Relaxed structures from a DFT study of Mn on Si's site in Si (Fd-3m)

They can include metastable forms and reference structures, such as a clean host or a free molecule. Learned potentials proposed many of the starting structures, and made any amorphous part.

A periodic cell (MnSi215, net moment 3 μB), relaxed in HSE06:
216
Lattice="16.3327 0 0 0 0 16.3327 0 -16.3327 0" pbc="T T T"
Si 0.68 -15.653 0.679
Si 6.123 -15.653 0.679
Si 11.571 -15.653 0.678
Si 3.404 -12.934 0.679
Si 8.846 -12.932 0.681
Si 14.291 -12.935 0.678
Si 0.683 -10.205 0.69
Si 6.125 -10.208 0.681
Si 11.567 -10.211 0.682
Si 3.404 -7.482 0.682
Si 8.847 -7.486 0.681
Si 14.288 -7.489 0.691
Si 0.681 -4.759 0.678
Si 6.125 -4.762 0.681
Si 11.568 -4.76 0.68
Si 3.401 -2.04 0.678
Si 8.849 -2.041 0.679
Si 14.292 -2.04 0.679
Si 4.764 -14.293 2.043
Si 10.208 -14.294 2.04
Si 15.652 -14.294 2.041
Si 2.043 -11.575 2.043
Si 7.486 -11.569 2.042
Si 12.929 -11.575 2.04
Si 4.764 -8.847 2.042
Si 10.208 -8.847 2.042
Si 15.652 -8.847 2.042
Si 2.043 -6.119 2.04
Si 7.486 -6.124 2.042
Si 12.929 -6.119 2.043
Si 4.763 -3.4 2.04
Si 10.208 -3.4 2.043
Si 15.652 -3.4 2.042
Si 2.041 -0.68 2.042
Si 7.486 -0.681 2.042
Si 12.931 -0.681 2.041
Si 3.401 -15.653 3.405
Si 8.849 -15.653 3.404
Si 14.292 -15.653 3.404
Si 0.681 -12.934 3.404
Si 6.126 -12.931 3.402
Si 11.568 -12.935 3.404
Si 3.404 -10.211 3.401
Si 8.847 -10.208 3.403
Si 14.289 -10.205 3.393
Si 0.683 -7.488 3.393
Si 6.125 -7.486 3.403
Si 11.567 -7.483 3.401
Si 3.403 -4.759 3.404
Si 8.846 -4.762 3.402
Si 14.291 -4.759 3.404
Si 0.68 -2.04 3.404
Si 6.123 -2.041 3.405
Si 11.57 -2.04 3.405
Si 15.656 -11.554 4.748
Si 15.649 -6.139 4.749
Si 2.04 -14.296 4.77
Si 7.485 -14.293 4.764
Si 12.934 -14.291 4.767
Si 4.764 -11.571 4.763
Si 10.207 -11.572 4.762
Si 2.045 -8.844 4.757
Si 7.486 -8.847 4.764
Si 12.927 -8.85 4.757
Si 4.765 -6.121 4.763
Si 10.207 -6.122 4.763
Si 2.038 -3.403 4.768
Si 7.487 -3.4 4.764
Si 12.932 -3.397 4.771
Si 4.758 -0.682 4.769
Si 10.213 -0.679 4.769
Si 15.652 -0.68 4.768
Si 0.674 -15.653 6.136
Si 6.122 -15.653 6.126
Si 11.581 -15.655 6.137
Si 3.402 -12.931 6.126
Si 8.848 -12.934 6.124
Si 14.29 -12.901 6.104
Si 0.683 -10.201 6.117
Si 6.127 -10.211 6.123
Si 11.564 -10.206 6.12
Si 3.407 -7.488 6.12
Si 8.845 -7.483 6.123
Si 14.289 -7.493 6.117
Si 0.682 -4.792 6.104
Si 6.123 -4.759 6.124
Si 11.57 -4.763 6.126
Si 3.391 -2.039 6.137
Si 8.849 -2.041 6.126
Si 14.298 -2.04 6.136
Si 4.757 -14.297 7.488
Si 10.212 -14.291 7.49
Si 15.66 -14.241 7.461
Si 2.049 -11.553 7.478
Si 7.484 -11.575 7.485
Si 12.927 -11.561 7.483
Si 4.771 -8.844 7.482
Si 10.201 -8.85 7.482
Si 15.652 -8.847 7.481
Si 2.044 -6.133 7.483
Si 7.487 -6.119 7.485
Si 12.923 -6.141 7.479
Si 15.644 -3.452 7.462
Si 4.76 -3.402 7.49
Si 10.215 -3.397 7.488
Si 2.012 -0.69 7.515
Si 7.486 -0.681 7.486
Si 12.96 -0.671 7.515
Si 8.849 -15.654 8.848
Si 14.271 -15.525 8.823
Si 0.687 -12.902 8.841
Si 6.123 -12.934 8.847
Si 11.549 -12.902 8.846
Si 3.411 -10.201 8.845
Si 8.837 -10.205 8.844
Si 14.289 -10.202 8.845
Si 0.683 -7.492 8.845
Si 6.134 -7.488 8.844
Si 11.561 -7.493 8.845
Si 3.423 -4.792 8.846
Si 8.849 -4.759 8.847
Si 14.284 -4.792 8.841
Si 0.702 -2.168 8.824
Si 6.123 -2.04 8.848
Si 3.391 -15.653 8.854
Si 11.581 -2.04 8.854
Si 7.486 -14.294 10.208
Si 2.068 -14.24 10.201
Si 12.907 -14.243 10.216
Si 4.78 -11.554 10.205
Si 10.193 -11.555 10.211
Si 15.652 -11.555 10.208
Si 2.046 -8.847 10.208
Si 7.486 -8.847 10.208
Si 12.925 -8.847 10.208
Si 4.778 -6.139 10.211
Si 10.192 -6.14 10.205
Si 15.652 -6.138 10.208
Si 2.065 -3.451 10.216
Si 12.904 -3.453 10.201
Si 7.486 -3.4 10.208
Si 4.759 -0.68 10.208
Si 10.212 -0.681 10.208
Mn 15.651 -0.681 10.211
Si 6.123 -15.653 11.569
Si 11.581 -15.655 11.562
Si 0.704 -15.523 11.589
Si 3.425 -12.9 11.57
Si 8.849 -12.935 11.569
Si 14.285 -12.902 11.575
Si 0.683 -10.202 11.571
Si 6.135 -10.205 11.572
Si 11.561 -10.201 11.571
Si 3.411 -7.493 11.571
Si 8.837 -7.489 11.572
Si 14.289 -7.492 11.572
Si 0.686 -4.792 11.576
Si 6.123 -4.759 11.569
Si 11.547 -4.794 11.57
Si 14.269 -2.172 11.59
Si 3.391 -2.039 11.562
Si 8.849 -2.04 11.569
Si 4.76 -14.291 12.927
Si 10.215 -14.297 12.928
Si 2.045 -11.56 12.933
Si 7.488 -11.575 12.931
Si 12.923 -11.554 12.937
Si 4.771 -8.85 12.933
Si 10.201 -8.844 12.933
Si 15.652 -8.847 12.935
Si 2.049 -6.14 12.937
Si 7.484 -6.119 12.931
Si 12.927 -6.134 12.933
Si 4.756 -3.397 12.928
Si 10.211 -3.403 12.927
Si 2.012 -0.669 12.9
Si 7.486 -0.681 12.93
Si 12.96 -0.692 12.9
Si 15.645 -14.242 12.954
Si 15.659 -3.452 12.955
Si 3.391 -15.654 14.279
Si 8.85 -15.653 14.29
Si 14.299 -15.654 14.279
Si 0.682 -12.901 14.312
Si 6.124 -12.934 14.292
Si 11.57 -12.931 14.29
Si 3.407 -10.206 14.296
Si 8.845 -10.211 14.293
Si 14.289 -10.201 14.299
Si 0.683 -7.493 14.299
Si 6.126 -7.483 14.293
Si 11.564 -7.488 14.296
Si 3.402 -4.763 14.29
Si 8.848 -4.76 14.292
Si 14.29 -4.793 14.313
Si 0.673 -2.04 14.279
Si 6.122 -2.04 14.29
Si 11.581 -2.04 14.279
Si 2.038 -14.291 15.649
Si 12.933 -14.297 15.645
Si 2.039 -3.397 15.645
Si 12.933 -3.403 15.649
Si 4.758 -0.679 15.647
Si 10.213 -0.683 15.647
Si 15.652 -0.681 15.648
Si 7.487 -14.294 15.652
Si 4.765 -11.572 15.653
Si 10.208 -11.572 15.653
Si 15.649 -11.554 15.667
Si 2.045 -8.85 15.659
Si 7.486 -8.847 15.652
Si 12.927 -8.844 15.659
Si 4.764 -6.122 15.653
Si 10.207 -6.122 15.653
Si 15.655 -6.14 15.668
Si 7.484 -3.4 15.652

A periodic cell (MnSi215, charge +1, net moment 2 μB), relaxed in HSE06:
216
Lattice="16.3327 0 0 0 0 16.3327 0 -16.3327 0" pbc="T T T"
Si 0.681 -15.651 0.684
Si 6.127 -15.65 0.683
Si 11.567 -15.652 0.683
Si 3.404 -12.929 0.681
Si 8.847 -12.929 0.681
Si 14.291 -12.928 0.683
Si 0.683 -10.205 0.683
Si 6.125 -10.208 0.681
Si 11.568 -10.208 0.681
Si 3.404 -7.486 0.681
Si 8.847 -7.486 0.681
Si 14.289 -7.488 0.683
Si 0.681 -4.765 0.683
Si 6.125 -4.765 0.681
Si 11.568 -4.765 0.681
Si 3.404 -2.042 0.683
Si 8.845 -2.044 0.683
Si 14.29 -2.042 0.684
Si 4.765 -14.29 2.041
Si 10.207 -14.29 2.042
Si 15.652 -14.289 2.042
Si 2.043 -11.568 2.041
Si 7.486 -11.569 2.042
Si 12.929 -11.568 2.042
Si 4.764 -8.847 2.042
Si 10.207 -8.847 2.042
Si 15.652 -8.847 2.042
Si 2.043 -6.126 2.042
Si 7.486 -6.125 2.042
Si 12.929 -6.126 2.041
Si 4.765 -3.404 2.042
Si 10.207 -3.404 2.041
Si 15.652 -3.405 2.042
Si 2.043 -0.681 2.042
Si 7.486 -0.681 2.042
Si 12.928 -0.681 2.042
Si 3.404 -15.652 3.401
Si 8.844 -15.65 3.4
Si 14.29 -15.651 3.399
Si 0.681 -12.929 3.401
Si 6.125 -12.929 3.402
Si 11.567 -12.929 3.402
Si 3.404 -10.208 3.402
Si 8.846 -10.208 3.402
Si 14.289 -10.206 3.4
Si 0.683 -7.488 3.4
Si 6.125 -7.486 3.402
Si 11.568 -7.486 3.402
Si 3.404 -4.765 3.402
Si 8.847 -4.765 3.402
Si 14.291 -4.765 3.4
Si 0.681 -2.043 3.399
Si 6.127 -2.044 3.4
Si 11.567 -2.042 3.4
Si 2.045 -14.288 4.759
Si 7.486 -14.29 4.763
Si 12.931 -14.292 4.761
Si 4.764 -11.568 4.763
Si 10.208 -11.569 4.764
Si 15.656 -11.563 4.757
Si 2.043 -8.847 4.763
Si 7.486 -8.847 4.763
Si 12.929 -8.847 4.763
Si 4.764 -6.125 4.764
Si 10.207 -6.126 4.763
Si 15.648 -6.131 4.757
Si 2.041 -3.402 4.761
Si 7.485 -3.404 4.763
Si 12.926 -3.406 4.759
Si 4.77 -0.677 4.757
Si 10.201 -0.685 4.757
Si 15.652 -0.681 4.756
Si 0.681 -15.652 6.112
Si 6.127 -15.652 6.123
Si 11.557 -15.647 6.113
Si 3.403 -12.929 6.124
Si 8.846 -12.929 6.123
Si 14.286 -12.918 6.113
Si 0.681 -10.206 6.123
Si 6.125 -10.208 6.124
Si 11.567 -10.207 6.123
Si 3.404 -7.487 6.123
Si 8.847 -7.486 6.124
Si 14.291 -7.488 6.123
Si 0.686 -4.776 6.113
Si 6.125 -4.765 6.123
Si 11.568 -4.765 6.124
Si 3.415 -2.047 6.113
Si 8.844 -2.042 6.123
Si 14.291 -2.042 6.112
Si 4.768 -14.288 7.482
Si 10.205 -14.292 7.487
Si 15.669 -14.273 7.468
Si 2.045 -11.564 7.482
Si 7.486 -11.568 7.485
Si 12.931 -11.566 7.487
Si 4.765 -8.847 7.485
Si 10.207 -8.847 7.485
Si 15.652 -8.847 7.484
Si 2.041 -6.128 7.487
Si 7.485 -6.126 7.485
Si 12.926 -6.13 7.482
Si 4.766 -3.402 7.487
Si 10.203 -3.406 7.482
Si 15.635 -3.421 7.467
Si 2.059 -0.664 7.468
Si 7.486 -0.681 7.484
Si 12.912 -0.698 7.468
Si 3.415 -15.652 8.847
Si 8.843 -15.651 8.846
Si 14.214 -15.576 8.771
Si 0.681 -12.918 8.847
Si 6.127 -12.929 8.846
Si 11.557 -12.918 8.842
Si 3.404 -10.206 8.846
Si 8.844 -10.206 8.845
Si 14.29 -10.204 8.846
Si 0.681 -7.49 8.846
Si 6.127 -7.488 8.845
Si 11.567 -7.488 8.846
Si 3.415 -4.776 8.842
Si 8.845 -4.765 8.846
Si 14.291 -4.777 8.847
Si 0.757 -2.119 8.77
Si 6.128 -2.043 8.846
Si 11.556 -2.042 8.847
Si 2.06 -14.273 10.191
Si 7.486 -14.289 10.208
Si 12.911 -14.273 10.225
Si 4.77 -11.563 10.204
Si 10.201 -11.562 10.212
Si 15.652 -11.561 10.208
Si 2.043 -8.847 10.208
Si 7.486 -8.847 10.208
Si 12.928 -8.847 10.208
Si 4.77 -6.132 10.212
Si 10.202 -6.131 10.204
Si 15.652 -6.133 10.208
Si 2.06 -3.421 10.225
Si 7.486 -3.405 10.208
Si 12.912 -3.42 10.191
Si 4.772 -0.681 10.208
Si 10.2 -0.68 10.208
Mn 15.654 -0.679 10.207
Si 6.128 -15.651 11.57
Si 11.556 -15.652 11.569
Si 0.757 -15.576 11.647
Si 3.415 -12.918 11.575
Si 8.844 -12.928 11.57
Si 14.291 -12.917 11.569
Si 0.681 -10.204 11.57
Si 6.127 -10.206 11.571
Si 11.567 -10.206 11.57
Si 3.404 -7.488 11.57
Si 8.845 -7.488 11.571
Si 14.29 -7.489 11.57
Si 0.681 -4.777 11.569
Si 6.127 -4.765 11.57
Si 11.557 -4.776 11.574
Si 14.217 -2.116 11.644
Si 3.415 -2.042 11.569
Si 8.843 -2.042 11.57
Si 4.766 -14.292 12.929
Si 10.203 -14.287 12.934
Si 15.635 -14.273 12.949
Si 2.041 -11.566 12.929
Si 7.485 -11.568 12.931
Si 12.926 -11.564 12.934
Si 4.765 -8.847 12.931
Si 10.207 -8.847 12.931
Si 15.652 -8.847 12.932
Si 2.045 -6.13 12.934
Si 7.486 -6.126 12.931
Si 12.931 -6.127 12.929
Si 4.769 -3.406 12.934
Si 10.205 -3.402 12.929
Si 15.669 -3.42 12.948
Si 2.06 -0.698 12.949
Si 7.486 -0.681 12.932
Si 12.912 -0.663 12.948
Si 8.844 -15.652 14.293
Si 14.291 -15.652 14.304
Si 3.415 -15.647 14.304
Si 0.686 -12.918 14.304
Si 6.125 -12.929 14.293
Si 11.568 -12.929 14.292
Si 3.404 -10.207 14.293
Si 8.847 -10.208 14.292
Si 14.291 -10.206 14.293
Si 0.681 -7.488 14.293
Si 6.125 -7.486 14.292
Si 11.568 -7.486 14.293
Si 3.403 -4.765 14.292
Si 8.846 -4.765 14.293
Si 14.286 -4.776 14.303
Si 0.681 -2.042 14.304
Si 6.127 -2.042 14.293
Si 11.557 -2.047 14.303
Si 2.041 -14.292 15.655
Si 7.485 -14.29 15.653
Si 12.926 -14.287 15.657
Si 4.764 -11.569 15.652
Si 10.207 -11.568 15.653
Si 15.648 -11.562 15.659
Si 2.043 -8.847 15.653
Si 7.486 -8.847 15.653
Si 12.929 -8.847 15.653
Si 4.765 -6.126 15.653
Si 10.208 -6.125 15.652
Si 15.656 -6.131 15.658
Si 2.045 -3.406 15.657
Si 7.486 -3.404 15.653
Si 12.931 -3.402 15.655
Si 4.77 -0.685 15.659
Si 10.202 -0.676 15.658
Si 15.652 -0.68 15.66

A periodic cell (MnSi215, charge -2, net moment 5 μB), relaxed in HSE06:
216
Lattice="16.3327 0 0 0 0 16.3327 0 -16.3327 0" pbc="T T T"
Si 0.679 -15.654 0.676
Si 6.132 -15.652 0.688
Si 11.57 -15.652 0.679
Si 3.401 -12.932 0.679
Si 8.848 -12.931 0.679
Si 14.291 -12.931 0.679
Si 0.681 -10.201 0.688
Si 6.124 -10.209 0.68
Si 11.569 -10.21 0.679
Si 3.402 -7.484 0.679
Si 8.847 -7.485 0.68
Si 14.29 -7.493 0.688
Si 0.681 -4.763 0.679
Si 6.123 -4.764 0.679
Si 11.57 -4.762 0.68
Si 3.402 -2.042 0.679
Si 8.839 -2.042 0.688
Si 14.292 -2.041 0.677
Si 4.762 -14.291 2.043
Si 10.209 -14.291 2.041
Si 15.652 -14.293 2.042
Si 2.042 -11.571 2.043
Si 7.486 -11.57 2.042
Si 12.93 -11.571 2.041
Si 4.763 -8.847 2.042
Si 10.209 -8.847 2.042
Si 15.652 -8.847 2.042
Si 2.042 -6.124 2.041
Si 7.486 -6.124 2.042
Si 12.93 -6.124 2.043
Si 4.762 -3.403 2.041
Si 10.209 -3.403 2.043
Si 15.652 -3.401 2.042
Si 2.04 -0.681 2.042
Si 7.486 -0.681 2.042
Si 12.931 -0.681 2.042
Si 3.401 -15.652 3.405
Si 8.839 -15.652 3.395
Si 14.292 -15.653 3.407
Si 0.681 -12.931 3.405
Si 6.123 -12.931 3.404
Si 11.571 -12.932 3.404
Si 3.402 -10.21 3.404
Si 8.847 -10.209 3.404
Si 14.29 -10.2 3.395
Si 0.681 -7.494 3.395
Si 6.124 -7.485 3.404
Si 11.569 -7.484 3.404
Si 3.401 -4.762 3.404
Si 8.848 -4.764 3.404
Si 14.291 -4.763 3.405
Si 0.679 -2.041 3.407
Si 6.132 -2.042 3.395
Si 11.57 -2.042 3.405
Si 15.649 -11.554 4.749
Si 15.655 -6.14 4.749
Si 4.779 -0.683 4.749
Si 10.193 -0.678 4.749
Si 2.033 -14.3 4.773
Si 7.485 -14.291 4.765
Si 12.929 -14.291 4.768
Si 4.76 -11.573 4.767
Si 10.209 -11.57 4.765
Si 2.042 -8.848 4.765
Si 7.486 -8.847 4.765
Si 12.93 -8.846 4.765
Si 4.762 -6.124 4.765
Si 10.211 -6.122 4.767
Si 2.042 -3.403 4.768
Si 7.487 -3.403 4.765
Si 12.938 -3.394 4.773
Si 15.652 -0.681 4.774
Si 0.676 -15.656 6.145
Si 6.123 -15.652 6.126
Si 11.551 -15.663 6.107
Si 3.398 -12.935 6.129
Si 8.848 -12.932 6.127
Si 14.302 -12.912 6.106
Si 0.681 -10.21 6.126
Si 6.123 -10.21 6.125
Si 11.571 -10.209 6.127
Si 3.401 -7.485 6.127
Si 8.848 -7.484 6.125
Si 14.291 -7.484 6.126
Si 0.669 -4.782 6.107
Si 6.124 -4.762 6.127
Si 11.573 -4.76 6.129
Si 3.421 -2.031 6.106
Si 8.848 -2.042 6.126
Si 14.295 -2.038 6.145
Si 4.755 -14.3 7.495
Si 10.212 -14.291 7.485
Si 15.621 -14.279 7.474
Si 2.033 -11.578 7.495
Si 7.485 -11.571 7.486
Si 12.929 -11.573 7.485
Si 4.762 -8.848 7.486
Si 10.209 -8.846 7.486
Si 15.652 -8.847 7.488
Si 2.042 -6.121 7.485
Si 7.486 -6.124 7.486
Si 12.938 -6.116 7.495
Si 4.76 -3.403 7.485
Si 10.216 -3.394 7.495
Si 15.682 -3.415 7.474
Si 2.053 -0.712 7.474
Si 7.486 -0.681 7.488
Si 12.918 -0.65 7.474
Si 8.851 -15.654 8.848
Si 14.247 -15.608 8.803
Si 6.123 -12.931 8.847
Si 3.401 -10.21 8.847
Si 8.839 -10.201 8.847
Si 14.292 -10.212 8.848
Si 0.679 -7.482 8.848
Si 6.132 -7.494 8.847
Si 11.57 -7.484 8.847
Si 8.848 -4.763 8.847
Si 0.725 -2.086 8.803
Si 6.12 -2.041 8.848
Si 3.382 -15.656 8.851
Si 0.676 -12.951 8.851
Si 11.551 -12.912 8.858
Si 3.421 -4.782 8.858
Si 14.295 -4.744 8.851
Si 11.589 -2.038 8.851
Si 2.053 -14.279 10.239
Si 7.486 -14.293 10.208
Si 12.918 -14.28 10.178
Si 4.779 -11.554 10.211
Si 10.193 -11.554 10.205
Si 15.652 -11.579 10.208
Si 2.04 -8.847 10.208
Si 7.486 -8.847 10.208
Si 12.931 -8.847 10.208
Si 4.779 -6.14 10.205
Si 10.193 -6.14 10.211
Si 15.652 -6.115 10.208
Si 2.053 -3.415 10.178
Si 7.486 -3.401 10.208
Si 12.918 -3.414 10.239
Si 4.754 -0.681 10.208
Si 10.218 -0.681 10.208
Mn 15.654 -0.679 10.207
Si 6.12 -15.653 11.568
Si 11.589 -15.656 11.565
Si 0.724 -15.608 11.613
Si 14.295 -12.95 11.565
Si 3.421 -12.912 11.558
Si 8.848 -12.931 11.569
Si 0.679 -10.212 11.568
Si 6.132 -10.2 11.57
Si 11.57 -10.21 11.57
Si 3.402 -7.484 11.569
Si 8.839 -7.493 11.57
Si 14.292 -7.482 11.568
Si 6.123 -4.763 11.57
Si 11.551 -4.782 11.558
Si 0.676 -4.744 11.565
Si 14.249 -2.084 11.611
Si 3.382 -2.038 11.565
Si 8.851 -2.041 11.568
Si 4.76 -14.291 12.931
Si 10.216 -14.3 12.922
Si 15.682 -14.28 12.942
Si 2.042 -11.573 12.931
Si 7.487 -11.571 12.93
Si 12.938 -11.578 12.922
Si 4.762 -8.846 12.93
Si 10.209 -8.848 12.93
Si 15.652 -8.847 12.929
Si 2.033 -6.116 12.922
Si 7.485 -6.124 12.93
Si 12.929 -6.121 12.931
Si 4.755 -3.394 12.922
Si 10.212 -3.404 12.931
Si 15.621 -3.414 12.942
Si 2.053 -0.65 12.942
Si 7.486 -0.681 12.929
Si 12.918 -0.712 12.942
Si 3.421 -15.663 14.309
Si 8.848 -15.652 14.29
Si 14.295 -15.656 14.271
Si 0.669 -12.912 14.309
Si 6.124 -12.932 14.289
Si 11.573 -12.935 14.287
Si 3.401 -10.209 14.289
Si 8.848 -10.21 14.291
Si 14.291 -10.21 14.29
Si 0.681 -7.484 14.29
Si 6.123 -7.484 14.291
Si 11.57 -7.485 14.29
Si 3.398 -4.76 14.287
Si 8.848 -4.762 14.29
Si 14.302 -4.782 14.309
Si 0.676 -2.038 14.271
Si 6.123 -2.042 14.29
Si 11.551 -2.031 14.309
Si 2.042 -14.291 15.648
Si 12.938 -14.3 15.644
Si 10.211 -11.573 15.649
Si 4.76 -6.122 15.649
Si 2.033 -3.394 15.644
Si 12.929 -3.404 15.648
Si 15.652 -0.681 15.642
Si 7.486 -14.291 15.651
Si 4.762 -11.57 15.651
Si 15.655 -11.554 15.667
Si 2.042 -8.846 15.651
Si 7.486 -8.847 15.651
Si 12.93 -8.848 15.651
Si 10.209 -6.124 15.651
Si 15.649 -6.14 15.667
Si 7.485 -3.403 15.651
Si 4.779 -0.678 15.667
Si 10.193 -0.683 15.667

A periodic cell (MnSi215, charge -1, net moment 4 μB), relaxed in HSE06:
216
Lattice="16.3327 0 0 0 0 16.3327 0 -16.3327 0" pbc="T T T"
Si 0.681 -15.652 0.681
Si 11.568 -15.651 0.682
Si 6.136 -15.65 0.69
Si 3.402 -12.927 0.68
Si 8.849 -12.929 0.678
Si 14.291 -12.926 0.682
Si 0.681 -10.202 0.679
Si 6.125 -10.209 0.68
Si 11.57 -10.207 0.677
Si 3.402 -7.488 0.677
Si 8.848 -7.486 0.68
Si 14.291 -7.493 0.68
Si 0.681 -4.77 0.683
Si 6.123 -4.766 0.679
Si 11.57 -4.768 0.681
Si 3.405 -2.044 0.683
Si 8.836 -2.045 0.691
Si 14.291 -2.043 0.681
Si 4.764 -14.288 2.04
Si 10.209 -14.289 2.042
Si 15.653 -14.289 2.041
Si 2.042 -11.564 2.04
Si 7.486 -11.57 2.041
Si 12.931 -11.564 2.042
Si 4.764 -8.847 2.041
Si 10.209 -8.848 2.041
Si 15.653 -8.847 2.041
Si 2.042 -6.131 2.043
Si 7.486 -6.125 2.041
Si 12.93 -6.131 2.04
Si 4.764 -3.406 2.042
Si 10.208 -3.406 2.041
Si 15.653 -3.406 2.041
Si 2.042 -0.681 2.041
Si 7.486 -0.681 2.041
Si 12.93 -0.681 2.041
Si 3.405 -15.651 3.399
Si 14.291 -15.652 3.401
Si 8.837 -15.65 3.391
Si 0.682 -12.925 3.399
Si 6.123 -12.929 3.404
Si 11.571 -12.927 3.401
Si 3.402 -10.206 3.405
Si 8.848 -10.209 3.403
Si 14.291 -10.202 3.402
Si 0.681 -7.492 3.403
Si 6.125 -7.486 3.403
Si 11.57 -7.488 3.405
Si 3.402 -4.768 3.402
Si 8.849 -4.766 3.404
Si 14.291 -4.769 3.4
Si 0.681 -2.043 3.401
Si 6.136 -2.045 3.392
Si 11.568 -2.044 3.4
Si 4.788 -0.678 4.739
Si 10.184 -0.683 4.739
Si 2.04 -14.29 4.759
Si 7.487 -14.288 4.763
Si 12.928 -14.291 4.761
Si 4.761 -11.569 4.766
Si 10.211 -11.567 4.765
Si 15.65 -11.564 4.758
Si 2.04 -8.85 4.77
Si 7.486 -8.847 4.764
Si 12.932 -8.844 4.77
Si 4.762 -6.127 4.766
Si 10.211 -6.125 4.766
Si 15.655 -6.129 4.76
Si 2.045 -3.403 4.762
Si 7.485 -3.406 4.764
Si 12.933 -3.404 4.76
Si 15.653 -0.681 4.761
Si 0.685 -15.653 6.12
Si 6.128 -15.651 6.122
Si 11.531 -15.654 6.086
Si 3.401 -12.933 6.127
Si 8.847 -12.927 6.125
Si 14.299 -12.93 6.116
Si 0.68 -10.214 6.131
Si 6.122 -10.206 6.125
Si 11.574 -10.211 6.129
Si 3.398 -7.483 6.129
Si 8.85 -7.488 6.125
Si 14.293 -7.48 6.132
Si 0.673 -4.762 6.12
Si 6.126 -4.768 6.126
Si 11.572 -4.762 6.127
Si 3.441 -2.04 6.086
Si 8.845 -2.044 6.123
Si 14.288 -2.04 6.121
Si 2.098 -0.68 7.429
Si 12.875 -0.679 7.43
Si 4.768 -14.29 7.487
Si 10.206 -14.291 7.482
Si 15.631 -14.311 7.479
Si 2.031 -11.588 7.497
Si 7.488 -11.564 7.485
Si 12.933 -11.579 7.488
Si 4.757 -8.85 7.487
Si 10.215 -8.844 7.487
Si 15.653 -8.847 7.49
Si 2.039 -6.115 7.489
Si 7.485 -6.131 7.486
Si 12.942 -6.106 7.497
Si 4.766 -3.403 7.483
Si 10.206 -3.404 7.489
Si 15.673 -3.379 7.484
Si 7.486 -0.681 7.485
Si 3.408 -15.653 8.843
Si 8.847 -15.652 8.846
Si 14.214 -15.673 8.762
Si 6.128 -12.925 8.846
Si 3.396 -10.214 8.848
Si 8.848 -10.202 8.847
Si 14.294 -10.216 8.849
Si 0.678 -7.479 8.849
Si 6.124 -7.492 8.847
Si 11.577 -7.48 8.848
Si 8.845 -4.769 8.846
Si 0.763 -2.017 8.766
Si 6.126 -2.043 8.846
Si 11.567 -2.041 8.844
Si 0.672 -12.965 8.855
Si 11.564 -12.932 8.854
Si 3.408 -4.763 8.854
Si 14.3 -4.728 8.857
Si 2.047 -14.312 10.228
Si 7.487 -14.289 10.207
Si 12.928 -14.315 10.185
Si 4.769 -11.564 10.21
Si 10.205 -11.565 10.205
Si 15.653 -11.586 10.207
Si 2.037 -8.847 10.208
Si 7.486 -8.847 10.208
Si 12.935 -8.847 10.208
Si 4.768 -6.13 10.206
Si 10.203 -6.131 10.21
Si 15.652 -6.109 10.208
Si 2.045 -3.38 10.188
Si 7.486 -3.406 10.208
Si 12.926 -3.383 10.231
Si 4.766 -0.681 10.208
Si 10.207 -0.681 10.208
Mn 15.649 -0.682 10.209
Si 0.765 -15.675 11.646
Si 6.126 -15.652 11.569
Si 11.567 -15.655 11.572
Si 14.301 -12.967 11.559
Si 3.41 -12.93 11.561
Si 8.845 -12.926 11.569
Si 0.678 -10.216 11.566
Si 6.125 -10.202 11.569
Si 11.577 -10.215 11.567
Si 3.396 -7.48 11.568
Si 8.848 -7.493 11.569
Si 14.294 -7.479 11.566
Si 6.128 -4.769 11.569
Si 11.562 -4.765 11.562
Si 0.671 -4.729 11.561
Si 3.407 -2.041 11.573
Si 8.846 -2.043 11.569
Si 14.211 -2.023 11.651
Si 4.766 -14.291 12.932
Si 10.206 -14.291 12.927
Si 15.674 -14.316 12.931
Si 2.039 -11.579 12.927
Si 7.485 -11.564 12.93
Si 12.942 -11.589 12.918
Si 10.215 -8.851 12.928
Si 4.757 -8.844 12.928
Si 15.653 -8.848 12.925
Si 2.03 -6.107 12.918
Si 7.487 -6.131 12.93
Si 12.933 -6.117 12.928
Si 4.768 -3.405 12.927
Si 10.206 -3.404 12.933
Si 15.629 -3.384 12.936
Si 7.486 -0.681 12.93
Si 2.098 -0.68 12.985
Si 12.874 -0.685 12.986
Si 3.441 -15.655 14.329
Si 8.845 -15.651 14.292
Si 14.288 -15.655 14.293
Si 0.674 -12.933 14.296
Si 6.126 -12.927 14.29
Si 11.572 -12.933 14.288
Si 3.398 -10.211 14.286
Si 8.85 -10.207 14.29
Si 14.293 -10.215 14.283
Si 0.68 -7.48 14.284
Si 6.122 -7.488 14.29
Si 11.574 -7.484 14.286
Si 3.401 -4.762 14.288
Si 8.846 -4.768 14.29
Si 14.298 -4.766 14.299
Si 0.684 -2.042 14.294
Si 6.128 -2.044 14.293
Si 11.53 -2.041 14.33
Si 4.762 -11.568 15.65
Si 10.211 -11.57 15.649
Si 12.932 -8.851 15.645
Si 2.04 -8.844 15.645
Si 4.761 -6.125 15.649
Si 10.21 -6.128 15.65
Si 2.045 -14.291 15.654
Si 7.486 -14.289 15.651
Si 12.933 -14.291 15.654
Si 15.655 -11.565 15.655
Si 7.486 -8.848 15.651
Si 15.65 -6.131 15.657
Si 2.039 -3.404 15.655
Si 7.487 -3.407 15.652
Si 12.927 -3.404 15.654
Si 4.788 -0.684 15.676
Si 10.184 -0.679 15.676
Si 15.653 -0.681 15.653
